Relaxed surfaces of Bi2Zr6O15 (P-1)

Miller indices refer to the conventional cell with roughly a = 5.2 Å, b = 5.2 Å, c = 22.2 Å, alpha = 91.0°, beta = 98.9°, gamma = 89.9°. A slab's termination, or an adsorbate's site, needn't be the most stable one. Unless it was free, the lattice is the bulk crystal's, which may come from another functional.

A (001) slab (4 Bi, 30 O and 12 Zr atoms), relaxed in PBEsol:
46
Lattice="5.2099 0 0 -0.0063 5.1834 0 0 0 35.0549" pbc="T T F"
O 4.436 0.719 7.715
Bi 5.126 3.983 8.04
Bi 2.609 1.585 8.482
O 1.688 4.84 8.767
O 3.819 3.308 9.637
O 1.094 2.702 9.92
O 3.288 0.872 10.4
Zr 2.189 4.262 10.807
Zr 4.807 2.062 11.206
O 0.687 0.311 11.466
O 3.662 3.634 12.209
O 1.128 3.175 12.46
O 4.107 1.278 13.08
Zr 0.027 4.762 13.398
Zr 2.638 2.513 13.831
O 1.518 0.791 14.113
O 3.751 4.1 14.807
O 1.076 3.637 15.042
O 3.306 1.755 15.714
Zr 2.187 0.035 16.011
Zr 4.791 2.978 16.437
O 0.699 1.256 16.726
O 3.678 4.563 17.412
O 1.143 4.1 17.643
O 4.129 2.224 18.329
Zr 0.036 0.502 18.618
Zr 2.641 3.445 19.044
O 1.521 1.725 19.341
O 3.745 5.027 20.013
O 1.07 4.564 20.248
O 3.309 2.689 20.942
Zr 2.189 0.968 21.224
Zr 4.794 3.902 21.657
O 0.72 2.202 21.975
O 3.699 0.306 22.595
O 1.159 5.03 22.846
O 4.141 3.17 23.589
Zr 0.02 1.419 23.849
Zr 2.632 4.401 24.248
O 1.539 2.608 24.655
O 3.734 0.778 25.135
O 1.008 0.172 25.418
O 3.133 3.823 26.288
Bi 2.218 1.895 26.573
Bi 4.905 4.681 27.015
O 0.391 2.761 27.34

A (11-3) slab (12 Bi, 90 O and 36 Zr atoms), relaxed in PBEsol with the first 54 atoms held:
138
Lattice="7.3446 0 0 -1.431 23.4116 0 0 0 26.2365" pbc="T T F"
O -1.318 22.936 11.019
O 1.501 6.566 11.144
Zr 5.263 10.658 11.196
O 5.18 18.727 11.156
O 4.424 5.987 11.643
Zr 4.342 14.057 11.602
O 0.759 18.148 11.654
O 3.578 1.778 11.78
Zr 6.186 16.929 11.791
O 3.369 9.874 11.86
O 2.328 14.496 11.861
O 4.288 16.181 11.906
O 3.244 20.668 11.891
Zr 0.419 13.748 11.982
O 5.863 12.506 12.128
Zr 2.274 16.606 12.168
O 1.333 4.281 12.383
Zr 1.369 19.984 12.54
O 1.443 11.97 12.59
O 1.33 22.161 12.636
O 0.112 8.045 12.686
O 0.369 15.815 12.831
O -0.682 20.577 12.757
Bi 3.139 23.169 12.807
Zr 4.75 19.718 12.945
Bi 6.667 3.343 13.074
O 3.071 7.586 13.114
O 2.88 18.431 13.122
Bi -0.716 22.674 13.163
Zr 1.201 6.299 13.291
Bi 2.812 2.848 13.43
O 5.582 10.202 13.405
O 6.633 5.44 13.48
O 4.621 3.856 13.601
O 4.508 14.047 13.647
O 5.839 17.972 13.55
Zr 4.582 6.033 13.697
O 4.619 21.736 13.854
Zr 3.677 9.411 14.068
O 0.088 13.511 14.109
O 2.707 5.349 14.346
O 1.663 9.836 14.331
Zr 5.532 12.269 14.255
Zr -0.235 9.088 14.446
O 3.623 11.521 14.375
O 2.582 16.143 14.377
O 3.804 0.827 14.457
O 5.192 7.869 14.582
Zr 1.61 11.96 14.635
O 1.527 20.03 14.594
Zr 0.688 15.359 15.04
O 0.771 7.29 15.081
O 4.45 19.451 15.092
O -0.076 3.081 15.218
O 2.541 13.768 7.553
O 1.637 17.352 7.707
O 6.006 13.374 7.964
O 4.554 16.698 8.169
Zr 0.758 13 8.279
O 6.835 0.247 8.361
Zr 2.573 15.804 8.36
O -0.525 19.219 8.36
O 0.592 14.97 8.617
O 2.179 11.452 8.686
Zr 4.012 12.478 8.711
O 4.986 3.147 8.936
Zr 5.919 15.288 8.878
Zr 5.116 18.608 9.116
O 3.024 19.254 9.063
O 5.174 10.974 9.19
Bi -0.745 22.049 9.19
O 3.9 6.765 9.254
O 4.992 20.759 9.252
O 0.866 2.83 9.45
Zr 1.043 18.394 9.364
O 4.108 14.446 9.49
Bi 3.095 2.259 9.613
O 6.825 6.205 9.597
O -0.768 17.109 9.742
Bi 6.483 1.665 9.831
Bi 2.935 21.223 9.78
Zr 4.902 5.196 9.856
O 2.883 4.285 9.976
O 1.827 8.879 10.057
O 2.208 16.682 10.126
O 0.671 12.74 10.216
Zr 0.83 4.787 10.339
O 1.023 20.349 10.368
Zr 0.014 8.094 10.681
O 5.34 8.557 10.814
Zr 1.825 10.915 10.755
O 3.647 12.244 10.756
Zr 3.42 7.794 10.905
O 6.241 14.851 10.92
O 6.387 4.081 10.985
O -0.075 10.196 10.969
O -0.29 11.166 15.317
O 6.026 15.821 15.267
Zr 2.531 18.223 15.332
O -0.436 21.936 15.252
O 0.611 17.46 15.422
O 2.304 13.773 15.48
Zr 4.126 15.102 15.482
Zr 5.937 17.923 15.556
O 4.928 5.668 15.869
Zr 5.121 21.23 15.897
O 5.281 13.277 16.02
O 3.743 9.335 16.111
O 4.124 17.138 16.179
O 3.068 21.732 16.261
Bi 0.899 0.94 16.405
Zr 1.049 20.821 16.381
Bi 3.016 4.794 16.457
O 6.719 8.908 16.494
Bi 4.287 0.347 16.624
O -0.874 19.812 16.64
O 1.843 11.571 16.746
O 5.085 23.187 16.787
Zr 4.909 7.623 16.873
Bi 6.696 3.968 17.046
O 0.959 5.258 16.985
O 0.777 15.042 17.046
O 2.052 19.252 16.982
Zr 0.835 7.409 17.121
O 2.927 6.763 17.174
O 0.965 22.87 17.301
Zr 0.033 10.729 17.359
Zr 1.939 13.539 17.526
O 5.359 11.047 17.62
O 3.772 14.565 17.55
O 0.547 2.358 17.875
O 6.477 6.798 17.877
Zr 3.378 10.213 17.877
Zr 5.193 13.017 17.958
O 1.397 9.319 18.067
O -0.055 12.643 18.272
O 4.314 8.665 18.529
O 3.41 12.249 18.683

A (110) slab (12 Bi, 90 O and 36 Zr atoms), relaxed in PBEsol with the first 46 atoms held:
138
Lattice="7.3446 0 0 2.1851 22.0631 0 0 0 24.6024" pbc="T T F"
O 6.898 17.692 11.148
O 5.024 2.065 11.219
O 5.192 4.664 11.193
O 5.582 7.277 11.243
O 5.863 9.911 11.191
O 6.235 12.53 11.231
O 6.534 15.139 11.191
O 1.443 9.221 11.349
Bi 3.014 0.913 11.392
O 0.771 3.919 11.363
O 2.148 14.534 11.355
Zr 5.022 16.784 11.403
O 2.336 20.105 11.438
Bi 6.504 0.308 11.475
Zr 3.677 6.268 11.459
Zr 4.342 11.527 11.451
Zr 7.11 5.806 11.642
Zr 7.764 11.076 11.642
Zr 8.404 16.36 11.636
O 1.663 6.521 11.89
O 2.328 11.795 11.886
O 2.972 17.207 11.872
O 0.967 1.12 12.097
O 4.984 18.664 12.505
O 2.98 2.577 12.731
O 3.623 7.989 12.717
O 4.288 13.263 12.712
Zr 4.892 3.424 12.966
Zr 5.532 8.707 12.96
Zr 6.186 13.978 12.96
Zr 2.274 13.516 13.144
Bi 6.792 19.475 13.128
Zr 0.929 3 13.2
O 3.803 5.25 13.247
Zr 1.61 8.256 13.152
O 5.18 15.864 13.24
Bi 2.937 18.871 13.211
O 5.8 21.742 13.164
O 4.508 10.563 13.254
O 6.762 4.645 13.411
O 7.06 7.253 13.372
O 7.433 9.873 13.412
O 7.714 12.507 13.36
O 8.103 15.12 13.41
O 8.272 17.719 13.383
O 6.398 2.091 13.454
Bi 3.037 0.748 7.302
O 3.18 18.097 7.372
O 1.474 5.097 7.633
O 2.148 10.438 7.636
O 2.81 15.647 7.62
O 1.864 7.618 7.682
O 2.518 12.931 7.688
Bi 6.736 1.287 7.765
O 1.461 2.065 7.802
O 4.381 4.457 7.774
O 5.133 9.833 7.791
O 5.902 15.22 7.81
O 6.585 17.824 7.836
O 5.997 12.383 7.944
Zr 8.772 17.234 7.856
Zr 7.404 6.637 8.004
O 5.348 7.022 7.96
Zr 8.056 11.972 7.999
Zr 3.384 6.166 8.106
Zr 4.025 11.462 8.129
Zr 4.626 16.755 8.076
O 4.614 1.595 8.345
O 5.081 21.205 8.589
O 8.619 19.045 8.784
O 6.68 2.981 8.984
O 7.304 8.307 9.167
Zr 1.868 9.113 9.235
O 7.959 13.624 9.183
Zr 1.25 3.798 9.276
Zr 2.527 14.405 9.258
O 7.077 0.005 9.407
Zr 5.287 8.732 9.424
Zr 5.935 14.023 9.402
Bi 6.562 19.257 9.446
Bi 3.11 19.955 9.415
Zr 4.6 3.469 9.501
O 7.354 5.589 9.624
O 8.008 10.905 9.606
O 8.753 16.313 9.579
O 3.453 7.697 9.684
O 4.097 12.94 9.69
O 4.641 18.1 9.685
O 3.019 5.146 9.82
O 3.677 10.33 9.82
O 4.339 15.558 9.805
O 2.785 2.645 9.907
O 3.167 17.139 14.696
O 1.612 4.226 14.798
O 2.274 9.454 14.782
O 2.933 14.637 14.783
O 1.31 1.684 14.917
O 1.854 6.844 14.913
O 2.498 12.086 14.918
O 4.543 3.47 15.024
O 5.287 8.879 14.997
O 5.942 14.194 14.978
Zr 8.696 16.314 15.102
Bi 6.733 0.527 15.157
Zr 7.361 5.761 15.2
Zr 8.009 11.052 15.178
O 6.218 19.779 15.196
Bi 5.027 21.892 15.187
Zr 3.424 5.379 15.345
Zr 4.701 15.986 15.327
O 5.337 6.16 15.42
Zr 4.083 10.67 15.367
O 5.992 11.477 15.436
O 6.615 16.803 15.618
O 4.677 0.739 15.818
O 3.055 20.642 16.014
O 8.682 18.189 16.258
Zr 1.325 3.029 16.527
Zr 1.926 8.321 16.474
Zr 2.567 13.618 16.497
Zr 5.24 7.812 16.603
O 7.947 12.761 16.643
Zr 5.892 13.147 16.598
Zr 4.524 2.55 16.746
O 7.298 7.401 16.659
O 6.711 1.96 16.767
O 7.394 4.564 16.792
O 8.163 9.951 16.812
O 1.57 15.327 16.829
O 4.49 17.718 16.8
Bi 6.56 18.497 16.837
O 3.433 6.853 16.914
O 4.087 12.166 16.92
O 3.141 4.137 16.982
O 3.803 9.346 16.966
O 4.477 14.686 16.969
O 2.771 1.686 17.23
Bi 2.914 19.035 17.301

A (10-1) slab (8 Bi, 60 O and 24 Zr atoms), relaxed in PBEsol:
92
Lattice="5.2099 0 0 -0.3761 21.959 0 0 0 27.006" pbc="T T F"
O 1.285 15.886 7.575
O 1.032 13.116 8.197
Zr 0.095 17.111 8.566
O 3.764 18.452 8.68
O 1.003 10.407 8.872
Zr 2.029 14.606 8.977
Bi 2.795 2.016 9.066
O 1.095 18.711 9.256
O 3.757 15.956 9.398
O 1.345 7.715 9.529
Zr 0.147 12.03 9.609
Bi -0.347 20.406 9.635
O 3.407 3.792 9.735
O 4.247 0.855 10.036
O 3.656 13.422 9.982
O 1.159 16.203 10.105
O 0.828 5.046 10.224
Zr 2.053 9.425 10.22
Zr 2.688 17.799 10.329
O 3.705 10.853 10.617
O 1.034 13.681 10.669
O 1.589 2.21 10.781
Zr 0.208 6.8 10.855
O 3.332 19.716 10.89
Zr 4.722 15.149 11.182
O 3.773 8.272 11.253
O 1.154 11.136 11.285
Zr 2.241 4.285 11.375
O 0.561 21.129 11.454
Zr 2.668 12.561 11.729
O 4.126 17.124 11.666
Bi 0.019 1.38 11.866
O 3.735 5.703 11.944
O 1.09 8.585 11.902
O 1.461 18.313 12.06
Zr 4.768 9.995 12.335
O 3.216 14.517 12.32
O 1.215 6.039 12.523
O 3.82 3.109 12.551
Bi 2.195 20.197 12.705
O 0.639 15.595 12.821
O 4.185 11.967 12.92
O 1.147 3.465 13.034
Zr 2.73 7.416 12.953
Zr -0.003 17.601 13.422
O 1.555 12.965 13.451
Zr 4.843 4.76 13.583
O 3.285 9.396 13.555
O 3.694 18.896 13.972
O 0.655 10.394 14.086
Zr 2.11 14.946 14.053
O 4.201 6.766 14.185
Bi 2.645 2.164 14.301
O 3.625 16.322 14.483
O 1.02 19.252 14.455
O 1.624 7.844 14.686
Zr 0.073 12.366 14.671
O 3.379 4.048 14.946
O 3.75 13.776 15.104
O 1.105 16.658 15.062
Bi 4.821 20.981 15.14
O 0.714 5.237 15.34
Zr 2.172 9.8 15.277
O 4.279 1.232 15.552
Zr 2.599 18.076 15.631
O 3.687 11.225 15.721
Zr 0.118 7.213 15.824
O 1.067 14.089 15.753
O 1.508 2.645 16.116
Zr 4.632 15.561 16.151
O 3.251 20.151 16.225
O 3.806 8.68 16.337
O 1.135 11.508 16.389
Zr 2.152 4.562 16.677
Zr 2.787 12.936 16.785
O 4.012 17.315 16.782
O 3.681 6.158 16.901
O 1.184 8.939 17.024
O 0.593 21.506 16.97
O 1.433 18.569 17.271
Bi -0.023 1.955 17.371
Zr 4.693 10.331 17.397
O 3.495 14.646 17.477
O 1.083 6.405 17.608
O 3.745 3.65 17.75
Bi 2.045 20.345 17.94
Zr 2.811 7.755 18.029
O 3.837 11.954 18.134
O 1.076 3.909 18.326
Zr 4.745 5.25 18.44
O 3.808 9.245 18.809
O 3.555 6.475 19.431

A (11-1) slab (12 Bi, 90 O and 36 Zr atoms), relaxed in PBEsol:
138
Lattice="7.3446 0 0 -1.4685 21.9131 0 0 0 27.2176" pbc="T T F"
O 3.204 18.572 7.295
O -0.619 18.397 7.798
O 2.863 16.204 8.002
Zr 1.506 17.814 7.987
O 5.926 15.834 8.229
Zr 4.65 17.397 8.251
O 2.519 13.513 8.534
O 2.953 0.663 8.922
O 2.162 11.057 8.939
O 6.01 13.037 8.852
O 1.433 19.645 8.931
Bi 2.968 21.052 8.93
Zr 0.71 12.614 9.042
O 5.157 10.502 9.168
Zr 4.03 12.158 9.24
Bi -0.718 19.998 9.188
O 1.843 8.299 9.481
O 4.721 18.958 9.59
O 5.336 7.777 9.845
Zr 2.546 15.233 9.796
O 1.388 17.092 9.817
O 1.469 5.832 9.889
O 0.625 14.438 9.914
Zr 0.036 7.381 10.005
Zr 5.946 14.894 9.962
O 4.41 5.252 10.108
Zr 3.354 6.944 10.178
O 4.352 16.477 10.155
O 1.324 3.007 10.369
O 4.128 13.878 10.495
Bi 6.657 2.086 10.565
Zr 1.871 10.026 10.724
O 0.633 11.827 10.804
Bi 2.78 1.459 10.866
O -0.047 9.213 10.858
Zr 5.271 9.666 10.94
O 4.548 2.556 10.97
O -0.393 18.898 11.008
O 2.905 21.359 10.98
O 3.697 11.318 11.095
O 3.446 8.696 11.449
O -0.796 16.33 11.531
Zr 5.045 17.936 11.549
O 6.606 3.946 11.571
Zr 1.192 4.77 11.659
O -0.039 6.597 11.775
O 2.21 15.764 11.835
Zr 1.095 17.555 11.838
O 2.986 18.456 11.837
Zr 4.561 4.495 11.927
O 3.02 6.168 12.038
O 6.245 13.696 12.1
O 7.049 1.114 12.423
O 2.735 3.658 12.478
O 5.857 11.095 12.509
O 5.076 19.873 12.491
Zr 4.37 12.76 12.553
O 1.513 10.492 12.785
Zr 0.415 12.344 12.82
O 2.317 13.131 12.752
Bi -0.479 20.841 12.842
Bi 3.004 20.289 12.915
O 5.567 8.476 13.057
O 0.909 19.201 13.309
Zr 6.211 15.426 13.445
O 5.176 5.902 13.477
Zr 3.691 7.551 13.498
O 4.31 14.654 13.471
O 5.18 17.315 13.471
O 0.772 5.23 13.747
O 1.641 7.891 13.746
Zr 2.26 14.993 13.72
O 0.775 16.643 13.741
Zr -0.26 7.119 13.773
O 5.042 3.344 13.909
O 0.384 14.068 14.161
Bi 2.947 2.255 14.303
Bi 6.43 1.704 14.375
Zr 5.536 10.2 14.398
O 4.438 12.053 14.433
O 3.634 9.414 14.466
O 0.875 2.672 14.727
Zr 1.581 9.784 14.665
O 0.094 11.449 14.709
O 3.216 18.887 14.739
O -1.098 21.431 14.795
O -0.294 8.849 15.118
O 2.932 16.377 15.179
Zr 1.39 18.05 15.291
O 2.965 4.089 15.381
Zr 4.856 4.99 15.379
O 3.741 6.781 15.382
O 5.99 15.947 15.443
Zr 4.759 17.774 15.558
O -0.655 18.598 15.647
Zr 0.906 4.609 15.668
O 6.747 6.215 15.687
O 2.505 13.849 15.768
O 2.254 11.227 16.122
O 3.046 1.186 16.237
O 6.344 3.647 16.209
O 1.403 19.988 16.248
Zr 0.68 12.879 16.277
O 5.318 10.718 16.414
O 5.998 13.332 16.36
Bi 3.171 21.086 16.352
Zr 4.08 12.519 16.494
O 1.823 8.667 16.723
Bi -0.706 20.459 16.652
O 4.627 19.538 16.849
Zr 2.597 15.601 17.04
O 1.599 6.068 17.063
O 1.541 17.293 17.11
Zr 5.915 15.163 17.213
Zr 0.005 7.65 17.256
O 5.326 8.107 17.303
O 4.482 16.713 17.329
O 4.563 5.453 17.401
Zr 3.405 7.312 17.422
O 0.615 14.768 17.373
O 1.231 3.587 17.628
O 4.108 14.245 17.737
Bi 6.669 2.546 18.03
Zr 1.921 10.387 17.977
O 0.794 12.043 18.049
Zr 5.242 9.931 18.176
Bi 2.983 1.492 18.287
O 4.518 2.9 18.287
O 3.789 11.488 18.279
O 2.998 21.882 18.296
O -0.059 9.507 18.366
O 3.432 9.032 18.684
Zr 1.301 5.148 18.966
O 0.025 6.71 18.988
Zr 4.445 4.731 19.23
O 3.088 6.341 19.216
O 6.57 4.147 19.42
O 2.747 3.973 19.923

A (11-1) slab (20 Bi, 150 O and 60 Zr atoms), relaxed in PBEsol:
230
Lattice="7.3446 0 0 -1.4685 21.9131 0 0 0 34.5644" pbc="T T F"
O 3.218 18.528 7.281
O -0.603 18.364 7.795
O 2.88 16.176 8.03
Zr 1.524 17.786 7.992
O 5.952 15.811 8.268
Zr 4.664 17.362 8.253
O 2.527 13.515 8.566
O 2.986 0.654 8.858
O 6.018 13.034 8.889
O 1.449 19.625 8.914
Bi 2.981 21.035 8.913
O 2.165 11.062 8.963
Zr 0.718 12.615 9.065
O 5.161 10.504 9.197
Bi -0.705 19.964 9.185
Zr 4.035 12.155 9.265
O 1.846 8.325 9.481
O 4.726 18.921 9.582
O 1.466 5.853 9.845
O 5.338 7.792 9.845
Zr 2.556 15.225 9.839
O 1.411 17.075 9.835
Zr 0.038 7.4 9.978
O 0.636 14.428 9.959
Zr 5.959 14.887 10.011
O 4.401 5.265 10.065
Zr 3.356 6.955 10.153
O 4.364 16.455 10.175
O 1.316 3.02 10.299
Bi 6.657 2.078 10.535
O 4.138 13.866 10.537
Bi 2.773 1.471 10.793
Zr 1.872 10.028 10.752
O 0.637 11.826 10.828
O 4.546 2.56 10.914
O -0.044 9.216 10.872
Zr 5.278 9.672 10.975
O -0.382 18.847 10.985
O 2.881 21.346 10.961
O 3.692 11.321 11.121
O 6.603 3.953 11.511
O 3.451 8.697 11.458
Zr 5.058 17.921 11.543
Zr 1.185 4.772 11.606
O -0.793 16.314 11.584
O -0.039 6.595 11.738
Zr 1.095 17.53 11.849
Zr 4.566 4.503 11.886
O 2.212 15.75 11.887
O 3.001 18.433 11.863
O 3.01 6.176 12.007
O 6.251 13.703 12.161
O 7.088 1.136 12.398
O 2.729 3.657 12.408
O 5.083 19.883 12.392
O 5.85 11.1 12.533
Zr 4.371 12.767 12.561
O 1.503 10.486 12.815
Zr 0.416 12.331 12.835
O 2.317 13.132 12.817
Bi -0.494 20.872 12.822
Bi 3.024 20.297 12.888
O 5.581 8.486 13.077
O 0.925 19.175 13.287
O 5.167 5.906 13.434
Zr 3.69 7.555 13.466
O 4.3 14.667 13.495
Zr 6.201 15.422 13.543
O 5.179 17.313 13.496
O 0.762 5.204 13.7
Zr -0.25 7.11 13.73
O 5.027 3.333 13.821
O 1.645 7.887 13.768
Zr 2.277 15.003 13.806
O 0.765 16.634 13.79
Bi 3.011 2.27 14.189
O 0.386 14.05 14.235
Bi 6.461 1.705 14.383
O 3.626 9.438 14.417
Zr 5.531 10.193 14.461
O 4.475 12.069 14.452
Zr 1.605 9.796 14.72
O 0.076 11.442 14.728
O -1.25 21.393 14.694
O 0.944 2.593 14.792
O 3.258 18.953 14.791
O -0.281 8.844 15.155
Zr 1.387 18.105 15.218
O 2.977 4.098 15.285
O 2.884 16.445 15.283
Zr 4.872 4.971 15.353
O 3.776 6.808 15.364
O 5.863 15.885 15.543
Zr 4.76 17.721 15.522
Zr 0.92 4.605 15.64
O 6.749 6.254 15.628
O -0.675 18.604 15.593
O 2.585 13.862 15.775
O 6.384 3.725 16.046
O 1.34 20.134 15.978
O 3.609 1.349 16.171
O 2.209 11.264 16.188
Zr 0.693 12.915 16.187
Zr 4.108 12.495 16.447
O 5.16 10.626 16.466
O 6.014 13.264 16.515
Bi 3.142 21.039 16.483
O 1.928 8.654 16.701
Bi -0.704 20.453 16.659
O 4.634 19.358 17.026
O 1.533 6.063 17.093
Zr 0.027 7.702 17.098
O 0.643 14.832 17.129
Zr 2.54 15.589 17.212
O 1.519 17.504 17.175
O 4.47 5.356 17.389
Zr 3.449 7.271 17.352
O 5.346 8.029 17.436
O 1.355 3.503 17.538
Zr 5.962 15.159 17.466
O 4.456 16.797 17.472
Bi 6.693 2.408 17.905
O 4.061 14.207 17.863
O -0.026 9.596 18.049
Bi 2.847 1.822 18.081
Zr 1.881 10.366 18.117
O 0.828 12.235 18.099
Zr 5.295 9.946 18.378
O 3.779 11.597 18.376
O 2.38 21.511 18.394
O -0.395 19.136 18.518
O 4.648 2.727 18.586
O 3.404 8.999 18.79
O -0.761 16.607 18.937
Zr 5.069 18.256 18.924
O 6.664 4.257 18.972
Zr 1.229 5.14 19.042
O 0.126 6.976 19.021
O 2.213 16.052 19.201
Zr 1.117 17.89 19.211
Zr 4.602 4.756 19.346
O 3.104 6.415 19.281
O 3.012 18.762 19.28
O 6.269 14.017 19.41
O 2.73 3.907 19.773
O 5.913 11.418 19.837
Zr 4.383 13.065 19.844
O 5.044 20.267 19.772
O 7.238 1.468 19.87
O 1.514 10.792 20.112
Zr 0.457 12.668 20.103
O 2.362 13.422 20.147
Bi -0.472 21.156 20.181
O 5.602 8.81 20.33
Bi 2.978 20.591 20.376
O 0.961 19.528 20.743
O 5.223 6.227 20.774
Zr 3.712 7.857 20.758
O 4.344 14.973 20.796
Zr 6.238 15.75 20.834
O 5.226 17.657 20.864
Zr -0.212 7.439 21.021
O 0.81 5.548 21.069
O 1.688 8.193 21.069
Zr 2.298 15.305 21.098
O 0.822 16.955 21.131
O 5.064 3.685 21.278
O 0.407 14.374 21.488
Bi 6.483 1.988 21.742
Bi 2.964 2.564 21.676
O 3.672 9.729 21.748
Zr 5.573 10.53 21.729
O 4.486 12.374 21.75
Zr 1.618 10.094 22.003
O 0.139 11.761 22.031
O 0.906 2.978 22.173
O 3.259 19.203 22.157
O -1.099 21.725 22.166
O -0.262 9.158 22.403
O 2.978 16.685 22.558
O 2.987 4.427 22.702
Zr 4.894 5.331 22.715
O 3.777 7.111 22.677
Zr 1.423 18.358 22.678
O 6.028 16.265 22.827
Zr 0.931 4.94 23.022
O 6.782 6.546 22.98
Zr 4.803 18.088 22.958
O 2.538 14.164 23.106
O -0.614 18.907 23.054
O 2.297 11.539 23.443
O 3.107 1.515 23.603
O 6.37 4.013 23.579
Zr 0.711 13.188 23.59
O 5.352 11.034 23.736
O 6.032 13.645 23.693
O 1.442 20.301 23.65
Zr 4.117 12.833 23.813
Bi 3.215 21.389 23.771
O 1.851 8.995 24.027
Bi -0.669 20.782 24.029
O 4.672 19.841 24.265
O 1.624 6.406 24.389
Zr 2.633 15.905 24.411
O 1.587 17.596 24.499
Zr 0.029 7.974 24.553
O 5.353 8.433 24.605
Zr 5.951 15.46 24.586
O 4.578 5.785 24.73
Zr 3.433 7.636 24.726
O 0.651 15.069 24.719
O 4.523 17.008 24.72
O 1.262 3.94 24.982
O 4.142 14.535 25.084
Zr 1.954 10.706 25.299
Bi 6.694 2.896 25.379
O 0.828 12.356 25.368
Zr 5.271 10.245 25.5
O 3.824 11.799 25.602
O 4.471 0.293 25.706
Bi 3.007 1.825 25.652
O 4.54 3.236 25.65
O -0.029 9.827 25.675
O 3.461 9.345 25.998
Zr 1.324 5.499 26.311
O 0.036 7.05 26.296
O 3.109 6.685 26.535
Zr 4.465 5.075 26.572
O 6.592 4.497 26.77
O 2.771 4.332 27.284

A (012) slab (12 Bi, 90 O and 36 Zr atoms), relaxed in PBEsol:
138
Lattice="5.1834 0 0 -1.69 24.4109 0 0 0 29.2029" pbc="T T F"
O 1.773 2.442 7.502
O 0.772 10.027 7.544
O 5.11 0.06 7.797
O 3.716 15.391 7.786
O -0.229 21.006 7.809
O 1.321 13.296 8.11
Bi 3.424 3.705 8.196
Zr 1.86 11.468 8.435
Bi 4.552 8.783 8.48
Zr -1.022 22.755 8.484
Zr -0.25 16.647 8.746
Zr 0.906 1.409 8.863
O -1.108 18.45 8.874
O 0.42 24.055 8.974
O 3.57 12.601 9.065
Zr 2.622 14.454 9.152
O 1.364 18 9.197
O 4.444 5.514 9.257
Zr 0.341 19.891 9.35
O 4.345 2.392 9.59
O 3.268 10.135 9.604
O 2.038 3.642 9.85
O 2.735 22.783 9.934
O 0.822 15.375 9.971
O 0.588 8.23 10.059
O 0.844 11.2 10.096
Bi 1.086 5.722 10.175
O 3.586 16.243 10.196
O -0.096 21.813 10.218
O 2.158 20.173 10.392
Zr 2.859 18.213 10.647
Zr 4.24 12.025 10.921
Zr 1.053 23.666 10.877
O 1.621 1.183 10.959
O 3.193 13.94 11.186
O -0.698 19.517 11.235
Zr 3.171 2.603 11.443
Bi 1.627 9.656 11.373
Zr 3.432 21.466 11.445
O 4.001 0.634 11.695
Zr -0.395 15.269 11.759
O 0.337 13.251 11.922
O 0.34 5.665 12.155
O -0.285 10.354 12.172
O 2.665 11.605 12.205
O 2.594 4.408 12.306
O 1.658 18.102 12.286
O 1.828 22.357 12.346
O -0.572 23.301 12.281
O -1.089 17.193 12.43
O 4.927 2.868 12.546
Zr 0.487 0.841 12.872
Bi 3.603 6.337 12.937
O 1.281 15.434 12.917
Zr 2.086 13.461 13.084
Zr 0.019 18.953 13.224
O 2.07 2.17 13.418
O -1.047 20.906 13.387
Zr 0.985 4.142 13.587
O 3.655 14.897 13.639
Zr 2.525 16.819 13.819
Zr 0.538 22.296 13.921
Bi 3.992 10.366 14.073
O 1.319 20.301 14.095
O 4.537 8.015 14.198
O 4.428 0.822 14.511
O 4.429 5.075 14.452
O 1.961 5.906 14.564
O 3.273 12.53 14.639
O 3.614 18.6 14.611
O -0.07 24.247 14.592
O 0.806 17.614 14.691
O 0.806 13.361 14.751
O 0.698 10.421 15.005
Bi 1.242 8.07 15.13
O 2.225 22.546 15.108
Zr 3.007 20.551 15.282
Zr 2.71 1.617 15.384
O 1.58 3.54 15.564
Zr -0.934 14.294 15.616
O 3.164 16.266 15.784
O -0.592 21.942 15.816
Zr 3.525 23.894 15.979
Zr 3.149 4.976 16.119
O 3.954 3.002 16.286
Bi 1.631 12.099 16.266
Zr -0.436 17.595 16.331
O 0.307 15.568 16.656
O 1.14 1.244 16.773
O 3.576 0.334 16.917
O 2.641 14.029 16.897
O -1.067 19.546 16.922
O 1.717 20.491 16.857
O 2.569 6.831 16.997
O 0.336 8.082 17.031
O -0.289 12.772 17.048
O -0.286 5.185 17.281
Zr 0.446 3.167 17.444
O 1.233 17.802 17.508
Bi 3.608 8.78 17.83
Zr 2.064 15.833 17.76
Zr 0.112 21.381 17.758
O 2.042 4.496 18.017
O -0.94 23.33 17.968
O 3.613 17.253 18.244
Zr 0.995 6.412 18.282
Zr 2.492 19.181 18.326
Zr 2.375 0.224 18.556
O 1.386 22.674 18.811
O 1.649 2.194 19.007
Bi 4.148 12.714 19.028
O 3.641 21.034 18.985
O 4.39 7.236 19.107
O -0.537 10.206 19.144
O 4.413 3.061 19.232
O 0.809 20.064 19.269
O 3.197 14.794 19.353
O 1.967 8.302 19.598
O 0.89 16.044 19.613
O 0.79 12.922 19.946
Zr 3.203 22.956 19.853
O 3.87 0.436 20.006
Zr 2.612 3.983 20.051
O 1.665 5.835 20.138
O 3.125 18.793 20.229
Zr -0.855 17.027 20.34
O -0.531 24.398 20.329
Zr 0.301 1.789 20.457
Bi 0.683 9.653 20.723
Zr -0.617 20.092 20.719
Zr 3.374 6.968 20.768
Bi 1.811 14.731 21.006
O 3.913 5.14 21.093
O 1.518 3.045 21.417
O 0.125 18.376 21.405
O -1.41 21.841 21.394
O 4.463 8.41 21.659
O 3.461 15.994 21.701
